Relaxed structures: I4/mcm Mo5Si3(101) on Pbcn BiVO4(010)

1 cell of Mo5Si3(101) on 2 of BiVO4(010), with [1-1-1] along [10-1]; the film is strained by +4.1% and −2.7% in the plane and −0.2% along its normal. The learned potential PET-MAD placed the film on the substrate, for up to three pairs of terminations. DFT then relaxed up to 6 Å on each side of the interface, with the rest of the substrate held and the rest of the film rigid, and the same atoms of each slab alone.

The interface (16 Bi, 30 Mo, 64 O, 18 Si and 16 V atoms), relaxed in r2SCAN+rVV10:
144
Lattice="5.0138 5.2567 0 -5.0138 5.2567 0 0 0 50.4" pbc="T T F"
O 1.741 2.43 7.285
O -1.748 5.453 7.279
O 3.266 5.453 7.279
O 1.741 7.686 7.285
V -2.508 6.568 8.234
V 2.506 6.568 8.234
Bi 0.001 3.939 8.254
Bi 0.001 9.196 8.254
O -1.226 2.207 9.147
O -1.226 7.463 9.147
O -3.784 5.672 9.152
O 1.23 5.672 9.152
O 1.199 3.08 9.998
O -1.198 4.799 9.995
O 3.816 4.799 9.995
O 1.199 8.337 9.998
V -2.508 3.944 10.835
V 2.506 3.944 10.835
Bi 0 1.316 10.945
Bi 0 6.572 10.945
O -1.792 2.84 11.868
O -3.222 5.048 11.87
O 1.792 5.048 11.87
O -1.792 8.096 11.868
O 0.737 2.415 13.225
O -0.737 5.47 13.225
O 4.276 5.47 13.225
O 0.737 7.671 13.225
Bi -2.507 3.942 14.12
Bi 2.507 3.942 14.12
V 0 1.314 14.272
V 0 6.571 14.272
O -1.279 2.19 15.128
O -3.735 5.695 15.128
O 1.279 5.695 15.128
O -1.279 7.447 15.128
O 1.279 3.066 15.937
O -1.279 4.819 15.937
O 3.735 4.819 15.937
O 1.279 8.323 15.937
V 0 3.942 16.793
V 0 9.199 16.793
Bi -2.507 6.571 16.946
Bi 2.507 6.571 16.946
O -0.737 2.842 17.841
O -4.276 5.043 17.841
O 0.737 5.043 17.841
O -0.737 8.099 17.841
O 1.77 2.415 19.187
O -1.77 5.47 19.187
O 3.244 5.47 19.187
O 1.769 7.671 19.187
Bi 0 3.942 20.082
Bi 0 9.199 20.082
V -2.507 6.571 20.235
V 2.507 6.571 20.235
O -1.228 2.19 21.091
O -3.786 5.695 21.091
O 1.228 5.695 21.091
O -1.228 7.447 21.091
O 1.228 3.066 21.9
O -1.228 4.819 21.9
O 3.786 4.819 21.9
O 1.228 8.323 21.9
V -2.507 3.942 22.756
V 2.507 3.942 22.756
Bi 0 1.314 22.908
Bi 0 6.571 22.908
O -1.77 2.842 23.803
O -3.244 5.043 23.803
O 1.769 5.043 23.803
O -1.77 8.099 23.803
O 0.756 2.458 25.101
O -0.846 5.452 25.096
O 0.656 7.652 25.218
O 4.252 5.608 25.292
Bi -2.414 4.009 25.916
Bi 2.713 4.061 26.107
V -0.018 6.484 26.212
V 0.125 1.451 26.26
O -3.604 5.619 26.931
O 1.339 5.668 26.929
O -1.102 2.334 27.2
O -1.133 7.405 27.221
O 1.328 2.777 27.732
O -1.123 4.857 27.682
O 3.669 4.807 27.998
V -0.008 3.756 28.476
Bi -2.521 6.437 28.752
O 1.102 8.517 28.775
Bi 2.58 6.58 29.187
V -0.295 9.342 29.235
O 1.021 4.725 29.501
O 0.295 0.515 29.725
O -0.87 3.055 29.819
O -1.58 8.24 30.019
Mo 2.1 4.278 31.224
Mo 4.751 5.36 31.599
Si 1.51 8.83 31.731
Si -0.102 5.493 31.797
Mo -0.927 3.111 31.851
Mo -0.956 7.856 32.067
Si 1.474 2.124 32.298
Mo 2.146 6.554 32.575
Mo -2.309 5.313 33.168
Si 3.218 4.519 33.659
Mo -0.179 1.193 33.939
Mo 0.69 4.083 33.935
Si -0.119 6.467 34.01
Mo 0.593 8.898 34.15
Si -1.842 3.17 34.401
Mo -2.41 7.654 34.764
Mo 2.078 6.39 35.469
Si -3.519 5.591 35.781
Mo -0.999 5.128 36.047
Mo -0.153 2.27 36.16
Si -0.178 7.537 36.183
Mo 4.034 4.709 36.296
Si 1.525 4.227 36.542
Mo -2.936 3.449 36.93
Mo -2.428 7.431 37.59
Si 3.137 6.651 37.976
Mo 0.605 6.184 38.237
Mo -0.19 3.353 38.335
Si -0.17 8.616 38.322
Mo -4.401 5.78 38.455
Si -1.863 5.301 38.721
Mo 2.582 4.492 39.104
Mo -2.943 3.252 39.729
Si 1.502 2.434 40.13
Mo -0.918 7.246 40.354
Si -0.175 9.713 40.486
Mo -0.961 1.579 40.621
Mo -0.208 4.422 40.564
Si 1.515 6.322 40.778
Mo -2.978 5.558 41.359
Mo 2.641 4.262 41.882
Mo 0.595 8.261 42.332
Si -1.841 3.556 42.457
Mo 0.573 2.573 42.593
Mo -0.014 5.497 42.735
Si -0.153 0.163 42.846
Si -1.811 7.265 42.894
Mo 2.509 6.48 43.127

The strained slab of I4/mcm Mo5Si3(101) alone (30 Mo and 18 Si atoms), relaxed in r2SCAN+rVV10:
48
Lattice="5.0138 5.2567 0 -5.0138 5.2567 0 0 0 25.6" pbc="T T F"
Mo 2.2 4.432 6.913
Si 1.461 8.877 7.115
Si -0.201 5.403 7.2
Mo 4.65 5.413 7.252
Mo -0.99 2.975 7.492
Si 1.516 2.113 7.654
Mo -0.877 7.853 7.705
Mo 1.999 6.598 8.148
Mo -2.378 5.334 8.736
Si 3.208 4.558 9.241
Mo 0.695 4.042 9.431
Mo -0.154 1.205 9.453
Si -0.174 6.393 9.559
Mo 0.595 8.888 9.678
Si -1.842 3.164 9.927
Mo -2.451 7.655 10.294
Mo 2.074 6.38 10.985
Si -3.525 5.583 11.311
Mo -1.022 5.102 11.614
Mo -0.171 2.263 11.698
Si -0.197 7.517 11.71
Mo 4.041 4.7 11.837
Si 1.516 4.215 12.082
Mo -2.945 3.437 12.47
Mo -2.436 7.418 13.13
Si 3.129 6.639 13.516
Mo 0.596 6.172 13.777
Mo -0.199 3.341 13.875
Si -0.179 8.604 13.862
Mo -4.41 5.767 13.995
Si -1.872 5.289 14.261
Mo 2.573 4.48 14.644
Mo -2.952 3.24 15.269
Si 1.494 2.422 15.67
Mo -0.927 7.234 15.894
Si -0.184 9.701 16.026
Mo -0.216 4.41 16.104
Mo -0.97 1.566 16.161
Si 1.506 6.309 16.318
Mo -2.987 5.546 16.899
Mo 2.632 4.249 17.422
Mo 0.586 8.249 17.872
Si -1.85 3.544 17.997
Mo 0.564 2.561 18.133
Mo -0.022 5.485 18.274
Si 4.852 5.407 18.386
Si -1.819 7.253 18.434
Mo 2.5 6.468 18.667

The interface (16 Bi, 30 Mo, 64 O, 18 Si and 16 V atoms), relaxed in r2SCAN+rVV10:
144
Lattice="5.0138 5.2567 0 -5.0138 5.2567 0 0 0 50.4" pbc="T T F"
O 1.741 2.43 7.171
O -1.748 5.453 7.165
O 3.266 5.453 7.165
O 1.741 7.686 7.171
Bi 0.001 3.939 8.14
V -2.508 6.568 8.12
V 2.506 6.568 8.12
Bi 0.001 9.196 8.14
O -1.226 2.207 9.033
O -3.784 5.672 9.038
O 1.23 5.672 9.038
O -1.226 7.463 9.033
O 1.199 3.08 9.884
O -1.198 4.799 9.881
O 3.816 4.799 9.881
O 1.199 8.337 9.884
V -2.508 3.944 10.722
V 2.506 3.944 10.722
Bi 0 1.316 10.831
Bi 0 6.572 10.831
O -1.792 2.84 11.754
O -3.222 5.048 11.756
O 1.792 5.048 11.756
O -1.792 8.096 11.754
O 0.737 2.415 13.111
O -0.737 5.47 13.111
O 4.276 5.47 13.111
O 0.737 7.671 13.111
Bi -2.507 3.942 14.006
Bi 2.507 3.942 14.006
V 0 1.314 14.158
V 0 6.571 14.158
O -1.279 2.19 15.014
O -3.735 5.695 15.014
O 1.279 5.695 15.014
O -1.279 7.447 15.014
O 1.279 3.066 15.823
O -1.279 4.819 15.823
O 3.735 4.819 15.823
O 1.279 8.323 15.823
V 0 3.942 16.679
V 0 9.199 16.679
Bi -2.507 6.571 16.832
Bi 2.507 6.571 16.832
O -0.737 2.842 17.727
O -4.276 5.043 17.727
O 0.737 5.043 17.727
O -0.737 8.099 17.727
O 1.77 2.415 19.073
O -1.77 5.47 19.073
O 3.244 5.47 19.073
O 1.769 7.671 19.073
Bi 0 3.942 19.968
Bi 0 9.199 19.968
V -2.507 6.571 20.121
V 2.507 6.571 20.121
O -1.228 2.19 20.977
O -3.786 5.695 20.977
O 1.228 5.695 20.977
O -1.228 7.447 20.977
O 1.228 3.066 21.786
O -1.228 4.819 21.786
O 3.786 4.819 21.786
O 1.228 8.323 21.786
V -2.507 3.942 22.642
V 2.507 3.942 22.642
Bi 0 1.314 22.794
Bi 0 6.571 22.794
O -1.77 2.842 23.689
O -3.244 5.043 23.689
O 1.769 5.043 23.689
O -1.77 8.099 23.689
O 0.693 2.405 25.035
O 0.829 7.763 24.983
O 4.146 5.575 25.07
O -0.771 5.635 25.164
Bi 2.49 3.915 25.908
Bi -2.378 4.019 25.981
V 0.041 1.276 26.102
V 0.113 6.738 26.097
O -3.714 5.536 26.726
O 1.369 5.747 26.89
O -1.026 7.653 27.034
O -1.067 2.125 27.277
O 1.29 3 27.615
O 3.603 4.782 27.703
O 1.368 8.251 27.771
O -1.2 4.569 28.009
V -0.08 9.092 28.433
V 0.022 3.476 28.611
Bi 2.478 6.446 28.654
O -4.421 5.105 29.321
Bi -2.015 6.396 29.357
O 0.99 4.699 29.596
O -0.728 8.307 29.853
O -0.435 2.431 30.03
Mo 0.563 0.818 31.043
Mo 0.946 4.693 31.506
Si -3.37 3.842 31.94
Mo -1.85 5.737 32.049
Mo -0.844 8.621 32
Si 3.227 5.71 32.07
Mo -0.907 2.9 32.275
Si 1.677 2.557 32.581
Mo 1.034 6.892 32.901
Mo -4.492 5.696 33.668
Si -0.105 4.878 33.933
Mo 2.515 4.439 34.242
Mo -1.692 6.837 34.262
Si 3.274 6.84 34.276
Mo -2.529 3.997 34.477
Si -0.052 8.757 34.662
Mo 0.528 2.772 35.061
Mo 1.025 6.74 35.771
Si -3.381 5.99 36.126
Mo 4.091 5.499 36.386
Si -1.725 2.651 36.485
Mo -1.718 7.911 36.486
Mo -0.942 5.072 36.597
Si 1.593 4.606 36.859
Mo 1.04 9.085 37.247
Mo 0.531 2.553 37.907
Si -0.02 7.03 38.292
Si -1.724 3.725 38.642
Mo 3.294 3.724 38.644
Mo 2.514 6.549 38.56
Mo -2.504 6.146 38.76
Si -0.015 0.398 39.009
Mo 0.536 4.872 39.432
Mo 1.048 8.85 40.084
Si 1.603 2.81 40.458
Mo -0.942 2.369 40.672
Si -1.738 4.828 40.795
Mo 3.348 4.82 40.847
Mo -0.959 7.206 40.908
Si 1.589 6.709 41.264
Mo -3.951 5.908 41.654
Mo 0.454 4.628 42.129
Si 0.05 9.04 42.631
Mo -2.323 3.368 42.678
Mo 2.537 2.99 42.869
Mo 3.332 5.859 42.963
Si -1.685 5.849 43.055
Si 0.015 2.401 43.219

The strained slab of I4/mcm Mo5Si3(101) alone (30 Mo and 18 Si atoms), relaxed in r2SCAN+rVV10:
48
Lattice="5.0138 5.2567 0 -5.0138 5.2567 0 0 0 25.6" pbc="T T F"
Mo 0.453 0.745 6.814
Mo 0.735 4.764 7.205
Si -3.296 3.914 7.364
Si 3.106 5.766 7.497
Mo -1.626 5.83 7.629
Mo -0.829 8.658 7.832
Mo -0.92 2.886 7.984
Si 1.705 2.568 8.06
Mo 1.075 7.019 8.507
Mo -4.462 5.713 9.203
Si -0.056 4.938 9.588
Mo 2.477 4.452 9.802
Mo -1.734 6.823 9.875
Si 3.275 6.823 9.91
Mo -2.497 4.027 10.078
Si -0.067 8.794 10.294
Mo 0.53 2.794 10.664
Mo 1.031 6.765 11.373
Si -3.398 6.012 11.747
Mo 4.093 5.505 11.994
Si -1.73 2.669 12.09
Mo -1.723 7.929 12.091
Mo -0.946 5.089 12.202
Si 1.588 4.624 12.463
Mo 1.035 9.102 12.852
Mo 0.527 2.57 13.512
Si -0.025 7.047 13.897
Si -1.729 3.743 14.247
Mo 3.289 3.742 14.249
Mo 2.509 6.566 14.165
Mo -2.508 6.164 14.365
Si -0.019 0.415 14.614
Mo 0.532 4.89 15.037
Mo 1.044 8.868 15.688
Si 1.598 2.827 16.063
Mo -0.946 2.386 16.277
Si -1.743 4.845 16.4
Mo 3.343 4.837 16.452
Mo -0.964 7.223 16.513
Si 1.584 6.727 16.869
Mo -3.955 5.926 17.259
Mo 0.449 4.645 17.734
Si 0.045 9.058 18.236
Mo -2.328 3.385 18.283
Mo 2.532 3.008 18.474
Mo 3.327 5.877 18.568
Si -1.69 5.866 18.66
Si 0.01 2.419 18.824

The interface (16 Bi, 30 Mo, 64 O, 18 Si and 16 V atoms), relaxed in r2SCAN+rVV10:
144
Lattice="5.0138 5.2567 0 -5.0138 5.2567 0 0 0 50.4" pbc="T T F"
O 1.741 2.43 7.106
O -1.748 5.453 7.1
O 3.266 5.453 7.1
O 1.741 7.686 7.106
Bi 0.001 3.939 8.075
V -2.508 6.568 8.056
V 2.506 6.568 8.056
Bi 0.001 9.196 8.075
O -1.226 2.207 8.968
O -3.784 5.672 8.973
O 1.23 5.672 8.973
O -1.226 7.463 8.968
O 1.199 3.08 9.819
O -1.198 4.799 9.817
O 3.816 4.799 9.817
O 1.199 8.337 9.819
V -2.508 3.944 10.657
V 2.506 3.944 10.657
Bi 0 1.316 10.767
Bi 0 6.572 10.767
O -1.792 2.84 11.69
O -3.222 5.048 11.691
O 1.792 5.048 11.691
O -1.792 8.096 11.69
O 0.737 2.415 13.046
O -0.737 5.47 13.046
O 4.276 5.47 13.046
O 0.737 7.671 13.046
Bi -2.507 3.942 13.941
Bi 2.507 3.942 13.941
V 0 1.314 14.094
V 0 6.571 14.094
O -1.279 2.19 14.949
O -3.735 5.695 14.949
O 1.279 5.695 14.949
O -1.279 7.447 14.949
O 1.279 3.066 15.759
O -1.279 4.819 15.759
O 3.735 4.819 15.759
O 1.279 8.323 15.759
V 0 3.942 16.614
V 0 9.199 16.614
Bi -2.507 6.571 16.767
Bi 2.507 6.571 16.767
O -0.737 2.842 17.662
O -4.276 5.043 17.662
O 0.737 5.043 17.662
O -0.737 8.099 17.662
O 1.77 2.415 19.009
O -1.77 5.47 19.009
O 3.244 5.47 19.009
O 1.769 7.671 19.009
Bi 0 3.942 19.904
Bi 0 9.199 19.904
V -2.507 6.571 20.056
V 2.507 6.571 20.056
O -1.228 2.19 20.912
O -3.786 5.695 20.912
O 1.228 5.695 20.912
O -1.228 7.447 20.912
O 1.228 3.066 21.721
O -1.228 4.819 21.721
O 3.786 4.819 21.721
O 1.228 8.323 21.721
V -2.507 3.942 22.577
V 2.507 3.942 22.577
Bi 0 1.314 22.73
Bi 0 6.571 22.73
O -1.77 2.842 23.625
O -3.244 5.043 23.625
O 1.769 5.043 23.625
O -1.77 8.099 23.625
O 4.198 5.395 24.933
O 0.78 7.767 24.871
O -0.723 5.545 24.991
O 0.762 2.271 25.082
Bi 2.476 3.905 25.887
Bi -2.39 4.015 25.871
V -0.068 1.167 26.039
V 0.054 6.711 25.95
O 1.35 5.814 26.763
O -1.175 7.56 26.819
O -1.271 2.179 26.852
O -3.841 5.552 26.952
O 3.772 4.921 27.573
O 1.367 8.348 27.65
O -1.361 4.633 27.885
O 1.365 3.454 28.075
V 0.215 9.523 28.32
Bi 2.444 6.596 28.516
V -0.062 3.975 28.828
Bi -2.048 6.625 29.258
O 0.27 5.79 29.369
O -0.686 2.494 29.59
O -4.168 5.365 29.609
O -0.474 8.508 29.569
Mo 0.14 5.433 31.307
Si -4.519 5.604 31.296
Si 2.005 3.804 31.397
Mo -0.496 8.456 31.546
Mo -0.519 2.824 31.559
Si 1.982 7.637 31.86
Mo -2.471 6.808 32.277
Mo 3.229 5.534 32.784
Si -1.374 4.739 33.233
Mo -3.917 4.307 33.512
Si 0.321 1.43 33.587
Mo 0.338 6.642 33.565
Mo 1.079 3.826 33.792
Si -1.387 8.634 34.041
Mo -1.939 2.612 34.315
Mo -2.467 6.567 35.114
Si 1.998 5.795 35.394
Mo 4.504 5.334 35.657
Si 0.294 2.478 35.79
Mo 0.325 7.712 35.775
Mo -0.515 4.906 35.906
Si -3.055 4.4 36.142
Mo 2.565 3.65 36.542
Mo -1.941 2.374 37.202
Si -1.39 6.851 37.588
Mo -3.922 6.384 37.849
Si 0.308 3.551 37.958
Mo 0.309 8.805 37.957
Mo 1.099 5.976 38.066
Si 3.657 5.483 38.292
Mo -1.939 4.703 38.708
Mo 2.56 3.453 39.337
Si 1.99 7.912 39.746
Mo -0.435 2.183 39.986
Si 0.324 4.642 40.123
Mo 0.29 9.888 40.178
Mo -0.45 7.036 40.262
Si -3.014 6.54 40.41
Mo 2.623 5.748 40.853
Mo -1.927 4.475 41.468
Mo 1.206 3.276 42.023
Si -1.201 8.939 42.093
Mo 1.183 7.963 42.268
Mo 0.405 0.47 42.377
Si 0.182 5.633 42.478
Si -1.235 2.36 42.647
Mo -2.147 6.728 42.817
Mo 2.541 5.538 43.267

The strained slab of I4/mcm Mo5Si3(101) alone (30 Mo and 18 Si atoms), relaxed in r2SCAN+rVV10:
48
Lattice="5.0138 5.2567 0 -5.0138 5.2567 0 0 0 25.6" pbc="T T F"
Si 1.994 3.555 6.74
Si -4.744 5.346 6.943
Mo 0.227 5.346 6.993
Mo -0.544 8.18 7.13
Mo -0.379 2.611 7.315
Si 2.007 7.437 7.316
Mo -2.644 6.601 7.87
Mo 3.017 5.324 8.39
Si -1.456 4.546 8.717
Mo 0.277 6.436 9.087
Mo 1.044 9.309 9.102
Si 0.213 1.144 9.187
Mo 1.015 3.599 9.309
Si -1.445 8.41 9.56
Mo -2.014 2.416 9.875
Mo -2.52 6.363 10.618
Si 1.919 5.597 10.965
Mo 4.41 5.117 11.241
Si 0.228 2.264 11.344
Mo 0.236 7.511 11.336
Mo -0.557 4.691 11.433
Si -3.115 4.203 11.706
Mo 2.493 3.43 12.094
Mo -2.012 2.155 12.754
Si -1.461 6.631 13.14
Mo -3.994 6.164 13.401
Si 0.236 3.331 13.51
Mo 0.237 8.585 13.509
Mo 1.027 5.756 13.619
Si 3.586 5.263 13.844
Mo -2.01 4.483 14.26
Mo 2.488 3.233 14.889
Si 1.919 7.692 15.299
Mo -0.506 1.963 15.538
Si 0.252 4.423 15.675
Mo 0.219 9.668 15.73
Mo -0.521 6.816 15.814
Si -3.085 6.32 15.963
Mo 2.552 5.528 16.405
Mo -1.999 4.255 17.02
Mo 1.134 3.056 17.575
Si -1.273 8.719 17.645
Mo 1.112 7.743 17.82
Mo -4.68 5.507 17.929
Si 0.11 5.413 18.03
Si -1.307 2.14 18.199
Mo -2.219 6.508 18.369
Mo 2.47 5.318 18.819
